Relaxed structures from a DFT study of Mo on Al's site at the top of the slip by 1/6[11-2] on (111) in Al (Fm-3m)

They can include metastable forms and reference structures, such as a clean host or a free molecule. Learned potentials proposed many of the starting structures, and made any amorphous part.

A guest at one site (Al119Mo), relaxed in r2SCAN with the slip held:
120
Lattice="8.4746 -4.8928 0 0 9.7857 0 -0.5367 1.3211 23.1766" pbc="T T T"
Al 5.65 -1.631 1.101
Al 1.414 0.816 1.104
Al 4.236 0.818 1.105
Al 7.064 0.814 1.102
Al -0.001 3.262 1.098
Al 2.826 3.26 1.102
Al 5.651 3.263 1.097
Al 1.414 5.709 1.104
Al 4.236 5.709 1.103
Al 7.061 5.708 1.104
Al -0.001 8.155 1.103
Al 2.824 8.153 1.099
Al 4.233 -0.816 3.414
Al 7.06 -0.814 3.412
Al 0.004 1.633 3.414
Al 2.825 1.631 3.44
Al 5.647 1.635 3.416
Al 1.411 4.074 3.414
Al 4.237 4.074 3.414
Al 7.065 4.079 3.412
Al 0 6.525 3.403
Al 2.825 6.521 3.414
Al 5.649 6.522 3.403
Al 1.417 8.971 3.412
Al 7.055 -2.444 5.715
Al 5.64 0.006 5.722
Al 7.068 2.452 5.721
Al -0.008 4.898 5.717
Al 2.826 4.881 5.72
Al 5.657 4.894 5.719
Al 1.411 7.331 5.715
Al 4.238 7.328 5.718
Al 0.008 9.791 5.717
Al 2.825 0.003 5.759
Al 1.416 2.447 5.761
Al 4.239 2.448 5.765
Al 5.618 -1.613 8.033
Al 7.027 0.844 8.037
Al -0.051 3.296 8.007
Al 5.699 3.291 8.026
Al 1.413 5.671 8.031
Al 4.243 5.663 8.037
Al 7.095 5.729 8.03
Al 2.828 8.093 8.006
Al 0.034 8.172 8.032
Al 1.435 0.829 8.086
Al 4.204 0.837 8.096
Al 2.827 3.223 8.095
Al 4.211 -0.795 10.328
Al 7.067 -0.808 10.335
Al 0.039 1.664 10.324
Al 1.417 4.044 10.326
Al 7.063 4.078 10.338
Al -0.001 6.54 10.337
Al 2.833 6.525 10.336
Al 5.664 6.515 10.339
Al 1.461 8.987 10.325
Mo 2.804 1.619 10.387
Al 5.598 1.638 10.352
Al 4.219 4.029 10.352
Al 5.093 -1.944 12.699
Al 7.892 -1.943 12.732
Al 0.927 0.533 12.668
Al 3.712 0.497 12.687
Al 6.528 0.509 12.726
Al 2.287 2.966 12.686
Al 5.115 2.952 12.727
Al 7.947 2.972 12.71
Al 0.863 5.385 12.697
Al 3.706 5.401 12.727
Al 6.547 5.396 12.711
Al 2.264 7.808 12.734
Al 7.941 -3.573 15.03
Al 3.695 -1.127 15.029
Al 6.523 -1.124 15.035
Al 2.286 1.319 15.012
Al 5.108 1.319 15.019
Al 7.939 1.328 15.026
Al 0.872 3.765 15.026
Al 3.696 3.764 15.019
Al 6.538 3.774 15.034
Al 2.288 6.213 15.035
Al 5.118 6.212 15.026
Al 0.877 8.664 15.033
Al 6.526 -2.756 17.341
Al 2.287 -0.311 17.336
Al 5.111 -0.309 17.346
Al 7.938 -0.304 17.339
Al 0.874 2.135 17.335
Al 3.698 2.134 17.326
Al 6.526 2.137 17.343
Al 2.289 4.582 17.345
Al 5.113 4.583 17.343
Al 7.938 4.582 17.348
Al 0.877 7.031 17.342
Al 3.704 7.026 17.339
Al 5.113 -1.938 19.655
Al 7.937 -1.941 19.655
Al 0.876 0.505 19.659
Al 3.699 0.508 19.655
Al 6.527 0.507 19.657
Al 2.289 2.949 19.653
Al 5.11 2.95 19.656
Al 7.938 2.951 19.654
Al 0.879 5.398 19.658
Al 3.703 5.4 19.658
Al 6.524 5.398 19.656
Al 2.288 7.844 19.654
Al 7.937 -3.571 21.968
Al 3.702 -1.126 21.964
Al 6.525 -1.127 21.966
Al 2.289 1.323 21.97
Al 5.114 1.322 21.967
Al 7.938 1.321 21.968
Al 0.878 3.768 21.963
Al 3.7 3.769 21.963
Al 6.526 3.767 21.963
Al 2.287 6.214 21.968
Al 5.112 6.213 21.968
Al 0.875 8.659 21.965

A guest at one site (Al119Mo), relaxed in r2SCAN with the slip held:
120
Lattice="8.4746 -4.8928 0 0 9.7857 0 -0.5367 1.3211 23.1766" pbc="T T T"
Al 5.647 -1.63 1.105
Al 1.413 0.816 1.132
Al 4.234 0.82 1.109
Al 7.062 0.816 1.096
Al 0 3.257 1.105
Al 2.826 3.258 1.106
Al 5.653 3.264 1.104
Al 1.411 5.706 1.106
Al 4.236 5.708 1.097
Al 7.066 5.71 1.106
Al 0.005 8.156 1.105
Al 2.82 8.156 1.106
Al 4.227 -0.81 3.409
Al 7.052 -0.812 3.408
Al 0 1.633 3.448
Al 2.828 1.633 3.448
Al 5.659 1.638 3.409
Al 1.412 4.066 3.407
Al 4.247 4.081 3.406
Al 7.072 4.084 3.407
Al 0 6.513 3.409
Al 2.823 6.511 3.41
Al 5.641 6.529 3.409
Al 1.412 8.97 3.447
Al 7.015 -2.422 5.712
Al 5.617 0.021 5.724
Al 4.288 2.476 5.709
Al 7.096 2.465 5.728
Al -0.004 4.854 5.725
Al 2.826 4.852 5.724
Al 5.684 4.913 5.726
Al 1.409 7.286 5.712
Al 4.202 7.354 5.726
Al 2.797 0.018 5.769
Al 1.413 2.414 5.769
Al 0.03 9.803 5.774
Al 5.649 -1.637 8.017
Mo 1.429 0.824 8.047
Al 4.194 0.816 8.019
Al 7.058 0.818 8.024
Al 0.02 3.217 8.022
Al 2.804 3.223 8.019
Al 5.651 3.263 8.024
Al 1.406 5.711 8.017
Al 4.237 5.704 8.024
Al 7.111 5.702 8.033
Al 0.019 8.2 8.034
Al 2.795 8.194 8.022
Al 4.299 -0.851 10.337
Al 7.1 -0.823 10.316
Al 0.021 1.614 10.304
Al 2.812 1.623 10.293
Al 5.614 1.607 10.329
Al 1.413 4.149 10.338
Al 4.2 4.059 10.329
Al 5.685 6.494 10.33
Al -0.007 6.571 10.331
Al 2.836 6.561 10.316
Al 1.409 8.997 10.304
Al 6.992 4.036 10.369
Al 5.124 -1.95 12.719
Al 7.943 -1.946 12.708
Al 0.863 0.498 12.699
Al 3.698 0.506 12.679
Al 6.523 0.504 12.706
Al 2.288 2.949 12.68
Al 7.937 2.946 12.745
Al 5.129 2.96 12.721
Al 0.875 5.415 12.72
Al 3.696 5.398 12.706
Al 6.52 5.4 12.742
Al 2.285 7.852 12.71
Al 7.938 -3.572 15.033
Al 3.699 -1.122 15.03
Al 6.528 -1.12 15.031
Al 2.287 1.32 15.008
Al 5.112 1.321 15.032
Al 7.938 1.318 15.042
Al 0.879 3.766 15.029
Al 3.699 3.767 15.033
Al 2.293 6.212 15.031
Al 5.109 6.216 15.041
Al 0.876 8.66 15.035
Al 6.523 3.766 15.05
Al 6.524 -2.756 17.347
Al 2.287 -0.307 17.344
Al 5.114 -0.308 17.345
Al 7.943 -0.312 17.348
Al 0.878 2.134 17.341
Al 3.697 2.134 17.341
Al 6.525 2.135 17.346
Al 2.29 4.584 17.346
Al 5.11 4.583 17.349
Al 0.876 7.028 17.345
Al 3.7 7.034 17.345
Al 7.937 4.583 17.353
Al 5.113 -1.943 19.659
Al 7.94 -1.941 19.656
Al 0.877 0.507 19.661
Al 3.701 0.507 19.659
Al 6.525 0.505 19.66
Al 2.289 2.953 19.655
Al 5.113 2.951 19.657
Al 7.937 2.951 19.658
Al 0.875 5.398 19.662
Al 3.699 5.398 19.661
Al 6.524 5.398 19.662
Al 2.289 7.846 19.657
Al 7.939 -3.571 21.971
Al 3.701 -1.125 21.967
Al 6.525 -1.126 21.965
Al 2.286 1.323 21.972
Al 5.115 1.32 21.968
Al 7.939 1.321 21.97
Al 0.876 3.765 21.97
Al 3.701 3.769 21.964
Al 6.524 3.768 21.969
Al 2.287 6.215 21.97
Al 5.112 6.214 21.971
Al 0.875 8.659 21.966

A guest at one site (Al119Mo), relaxed in r2SCAN with the slip held:
120
Lattice="8.4746 -4.8928 0 0 9.7857 0 -0.5367 1.3211 23.1766" pbc="T T T"
Al 5.639 -1.624 1.1
Al 1.413 0.813 1.136
Al 4.226 0.823 1.1
Al 7.05 0.82 1.098
Al -0.003 3.265 1.136
Al 2.829 3.265 1.137
Al 5.66 3.27 1.101
Al 1.413 5.695 1.098
Al 4.249 5.712 1.098
Al 7.073 5.715 1.099
Al 0.001 8.141 1.099
Al 2.823 8.14 1.099
Al 4.2 -0.799 3.415
Al 7.012 -0.787 3.399
Al 5.617 1.655 3.414
Al 4.288 4.107 3.4
Al 7.099 4.094 3.415
Al -0.004 6.483 3.414
Al 2.827 6.482 3.413
Al 5.682 6.547 3.414
Al 1.412 8.912 3.399
Al 0.028 1.647 3.451
Al 2.798 1.647 3.451
Al 1.413 4.047 3.45
Al 7.114 -2.447 5.716
Al 2.799 0.045 5.715
Al 5.651 -0.001 5.716
Mo 1.412 2.446 5.697
Al 4.188 2.446 5.713
Al 7.062 2.446 5.718
Al 0.027 4.849 5.715
Al 2.801 4.849 5.713
Al 5.648 4.892 5.718
Al 1.412 7.341 5.716
Al 4.236 7.339 5.718
Al 0.024 9.831 5.716
Al 5.684 -1.661 8.016
Al 4.289 0.786 8.029
Al 7.101 0.8 8.015
Al 1.41 0.85 7.969
Al 0.029 3.242 7.969
Al 2.795 3.244 7.969
Al 5.616 3.24 8.02
Al 4.201 5.691 8.019
Al 7.013 5.679 8.03
Al 1.413 5.768 8.03
Al -0.008 8.201 8.017
Al 2.83 8.197 8.016
Al 4.247 -0.823 10.337
Al 7.076 -0.822 10.335
Al -0.003 1.628 10.292
Al 2.829 1.628 10.29
Al 5.659 1.63 10.341
Al 1.414 4.081 10.292
Al 7.052 4.072 10.345
Al -0.002 6.538 10.337
Al 2.828 6.533 10.342
Al 5.64 6.518 10.343
Al 1.414 8.986 10.337
Al 4.219 4.066 10.352
Al 5.114 -1.937 12.73
Al 7.937 -1.95 12.708
Al 0.868 0.508 12.71
Al 3.697 0.51 12.718
Al 6.528 0.507 12.722
Al 2.289 2.951 12.688
Al 5.117 2.952 12.736
Al 7.942 2.952 12.731
Al 0.879 5.395 12.717
Al 3.702 5.403 12.737
Al 6.52 5.394 12.732
Al 2.289 7.845 12.722
Al 7.937 -3.572 15.043
Al 3.7 -1.121 15.039
Al 6.527 -1.126 15.04
Al 2.286 1.324 15.035
Al 5.114 1.321 15.043
Al 7.943 1.319 15.043
Al 0.877 3.763 15.031
Al 3.696 3.764 15.041
Al 6.526 3.767 15.045
Al 2.288 6.215 15.044
Al 5.112 6.215 15.047
Al 0.876 8.661 15.039
Al 2.289 -0.309 17.347
Al 7.94 -0.31 17.346
Al 2.288 4.584 17.347
Al 5.112 4.582 17.35
Al 7.937 4.583 17.35
Al 6.525 -2.756 17.354
Al 5.114 -0.312 17.35
Al 0.877 2.138 17.352
Al 3.701 2.136 17.351
Al 6.525 2.136 17.352
Al 0.875 7.03 17.354
Al 3.699 7.029 17.353
Al 5.112 -1.941 19.663
Al 7.939 -1.94 19.665
Al 0.875 0.504 19.659
Al 3.701 0.505 19.66
Al 6.525 0.505 19.657
Al 2.286 2.954 19.665
Al 5.115 2.951 19.66
Al 7.94 2.953 19.662
Al 0.876 5.396 19.663
Al 3.701 5.4 19.657
Al 6.524 5.399 19.661
Al 2.287 7.846 19.662
Al 7.943 -3.571 21.972
Al 3.7 -1.126 21.963
Al 6.529 -1.124 21.973
Al 2.284 1.322 21.972
Al 5.109 1.323 21.971
Al 7.937 1.316 21.972
Al 0.876 3.767 21.997
Al 3.698 3.772 21.976
Al 6.526 3.768 21.963
Al 2.289 6.21 21.972
Al 5.116 6.216 21.971
Al 0.875 8.657 21.972

A guest at one site (Al119Mo), relaxed in r2SCAN with the slip held:
120
Lattice="8.4746 -4.8928 0 0 9.7857 0 -0.5367 1.3211 23.1766" pbc="T T T"
Al 5.613 -1.614 1.106
Al 8.425 -1.602 1.091
Al 1.44 0.832 1.147
Al 4.21 0.831 1.148
Al 7.029 0.839 1.106
Al 2.825 3.231 1.147
Al 5.699 3.291 1.093
Al 1.41 5.667 1.105
Al 4.24 5.666 1.105
Al 7.095 5.732 1.106
Al 2.825 8.097 1.091
Al 0.036 8.172 1.107
Al 4.213 -0.773 3.406
Al 7.061 -0.815 3.405
Al 0.049 1.631 3.405
Mo 2.825 1.63 3.409
Al 5.601 1.63 3.406
Al 1.437 4.035 3.406
Al 4.213 4.035 3.406
Al 7.063 4.078 3.405
Al 0 6.523 3.405
Al 2.824 6.523 3.405
Al 5.649 6.524 3.405
Al 1.437 9.013 3.406
Al 7.095 -2.47 5.706
Al 2.825 0.03 5.666
Al 5.699 -0.03 5.722
Al 1.439 2.43 5.665
Al 4.21 2.43 5.669
Al 7.03 2.423 5.708
Al 0.037 4.876 5.706
Al 5.613 4.878 5.707
Al 2.824 4.951 5.721
Al 1.409 7.381 5.707
Al 4.24 7.381 5.707
Al -0.049 9.757 5.721
Al 5.661 -1.636 8.023
Al 1.407 0.812 7.982
Al 4.241 0.811 7.983
Al 7.072 0.81 8.023
Al 0.011 3.256 8.021
Al 2.825 3.266 7.984
Al 5.639 3.255 8.023
Al 1.414 5.723 8.022
Al 4.236 5.72 8.024
Al 7.052 5.7 8.023
Al -0.012 8.151 8.025
Al 2.826 8.167 8.024
Al 4.239 -0.812 10.333
Al 7.065 -0.817 10.335
Al 0.005 1.628 10.332
Al 2.826 1.631 10.304
Al 5.644 1.627 10.336
Al 1.416 4.079 10.332
Al 4.23 4.076 10.337
Al 7.058 4.075 10.336
Al 0 6.528 10.344
Al 2.825 6.527 10.335
Al 5.652 6.52 10.344
Al 1.414 8.974 10.335
Al 5.111 -1.936 12.722
Al 7.935 -1.942 12.725
Al 0.873 0.504 12.73
Al 3.697 0.508 12.72
Al 6.528 0.508 12.725
Al 2.29 2.948 12.716
Al 5.113 2.952 12.726
Al 7.938 2.953 12.725
Al 0.88 5.396 12.726
Al 3.705 5.4 12.725
Al 6.526 5.397 12.728
Al 2.286 7.843 12.724
Al 7.936 -3.572 15.046
Al 3.7 -1.124 15.039
Al 6.526 -1.127 15.042
Al 2.29 1.322 15.046
Al 5.114 1.321 15.043
Al 7.938 1.32 15.043
Al 0.877 3.767 15.039
Al 3.7 3.769 15.039
Al 6.525 3.767 15.042
Al 2.288 6.214 15.045
Al 5.112 6.214 15.043
Al 0.875 8.66 15.043
Al 2.288 -0.312 17.349
Al 7.938 -0.31 17.347
Al 5.114 4.585 17.347
Al 6.524 -2.757 17.353
Al 5.114 -0.31 17.35
Al 0.876 2.137 17.355
Al 3.699 2.138 17.356
Al 6.527 2.136 17.351
Al 2.288 4.581 17.354
Al 7.937 4.584 17.352
Al 0.878 7.03 17.353
Al 3.7 7.03 17.352
Al 5.112 -1.942 19.655
Al 7.942 -1.94 19.666
Al 0.88 0.507 19.665
Al 3.697 0.507 19.665
Al 6.523 0.507 19.663
Al 2.288 2.952 19.691
Al 5.11 2.957 19.668
Al 7.938 2.953 19.655
Al 0.876 5.394 19.664
Al 3.701 5.394 19.664
Al 6.528 5.4 19.663
Al 2.288 7.842 19.664
Al 7.947 -3.566 21.966
Al 3.7 -1.139 21.967
Al 6.515 -1.118 21.967
Al 2.288 1.319 22.005
Al 5.103 1.328 21.966
Al 7.927 1.327 21.966
Al 0.873 3.771 22.005
Al 3.704 3.77 22.006
Al 6.535 3.775 21.968
Al 2.288 6.202 21.963
Al 5.124 6.218 21.966
Al 0.877 8.647 21.967

A guest at one site (Al119Mo), relaxed in r2SCAN with the slip held:
120
Lattice="8.4746 -4.8928 0 0 9.7857 0 -0.5367 1.3211 23.1766" pbc="T T T"
Al 5.65 -1.63 1.099
Mo 1.41 0.814 1.1
Al 4.189 0.816 1.099
Al 7.063 0.816 1.098
Al 0.025 3.221 1.098
Al 2.801 3.219 1.098
Al 5.649 3.262 1.099
Al 1.413 5.708 1.099
Al 4.238 5.708 1.099
Al 7.109 5.71 1.098
Al 0.024 8.195 1.099
Al 2.802 8.196 1.099
Al 4.285 -0.844 3.413
Al 7.098 -0.833 3.399
Al 0.026 1.616 3.356
Al 2.798 1.615 3.357
Al 5.617 1.607 3.399
Al 7.014 4.049 3.412
Al 1.412 4.133 3.413
Al 4.201 4.061 3.397
Al 5.683 6.502 3.399
Al -0.002 6.565 3.4
Al 2.827 6.564 3.399
Al 1.413 8.999 3.358
Al 7.073 -2.452 5.714
Al 2.827 -0.004 5.677
Al 5.66 -0.007 5.715
Al 1.412 2.449 5.678
Al 4.227 2.44 5.715
Al 7.052 2.442 5.715
Al 0.001 4.906 5.714
Al 2.823 4.906 5.715
Al 5.64 4.887 5.713
Al 4.248 7.334 5.715
Al 1.413 7.351 5.717
Al -0.004 9.783 5.676
Al 5.653 -1.633 8.019
Al 1.412 0.815 7.994
Al 4.233 0.814 8.016
Al 7.064 0.817 8.026
Al 0.003 3.261 8.017
Al 2.82 3.261 8.017
Al 5.646 3.259 8.019
Al 1.413 5.712 8.018
Al 4.237 5.708 8.026
Al 7.066 5.706 8.015
Al 0.001 8.158 8.019
Al 2.825 8.158 8.018
Al 4.236 -0.815 10.34
Al 7.062 -0.816 10.339
Al 0.003 1.631 10.335
Al 2.824 1.63 10.335
Al 5.65 1.631 10.335
Al 1.412 4.077 10.339
Al 4.237 4.076 10.337
Al 7.063 4.077 10.344
Al 0.002 6.524 10.338
Al 2.822 6.524 10.336
Al 5.65 6.525 10.339
Al 1.413 8.972 10.337
Al 5.113 -1.942 12.725
Al 7.939 -1.941 12.723
Al 0.876 0.507 12.729
Al 3.702 0.506 12.725
Al 6.526 0.505 12.725
Al 2.288 2.952 12.722
Al 5.114 2.952 12.723
Al 7.937 2.952 12.725
Al 0.875 5.398 12.728
Al 3.699 5.399 12.725
Al 6.523 5.399 12.729
Al 2.288 7.845 12.722
Al 7.938 -3.572 15.048
Al 3.701 -1.126 15.042
Al 6.525 -1.126 15.041
Al 2.287 1.322 15.047
Al 5.116 1.321 15.043
Al 7.939 1.321 15.044
Al 0.876 3.766 15.046
Al 3.701 3.769 15.039
Al 6.526 3.768 15.044
Al 2.288 6.215 15.044
Al 5.111 6.214 15.044
Al 0.875 8.659 15.043
Al 6.526 2.137 17.347
Al 3.699 7.029 17.347
Al 6.529 -2.755 17.356
Al 2.285 -0.309 17.355
Al 5.109 -0.308 17.354
Al 7.938 -0.313 17.355
Al 0.876 2.137 17.38
Al 3.697 2.14 17.358
Al 2.288 4.579 17.355
Al 5.116 4.585 17.354
Al 7.943 4.583 17.356
Al 0.875 7.026 17.355
Al 5.103 -1.933 19.66
Al 7.936 -1.937 19.699
Al 0.876 0.503 19.698
Al 3.691 0.512 19.66
Al 6.514 0.511 19.659
Al 7.94 2.939 19.659
Al 2.29 2.954 19.7
Al 5.123 2.959 19.661
Al 0.876 5.386 19.658
Al 3.711 5.402 19.659
Al 6.535 5.404 19.659
Al 2.287 7.831 19.66
Al 7.964 -3.556 22.014
Al 3.665 -1.108 21.973
Al 6.478 -1.097 21.958
Al 2.261 1.337 22.016
Al 5.081 1.343 21.974
Al 7.936 1.281 21.973
Al 0.875 3.737 22.015
Al 3.748 3.796 21.961
Al 6.561 3.784 21.975
Al 2.29 6.173 21.974
Al 5.145 6.237 21.974
Al 0.876 8.605 21.958
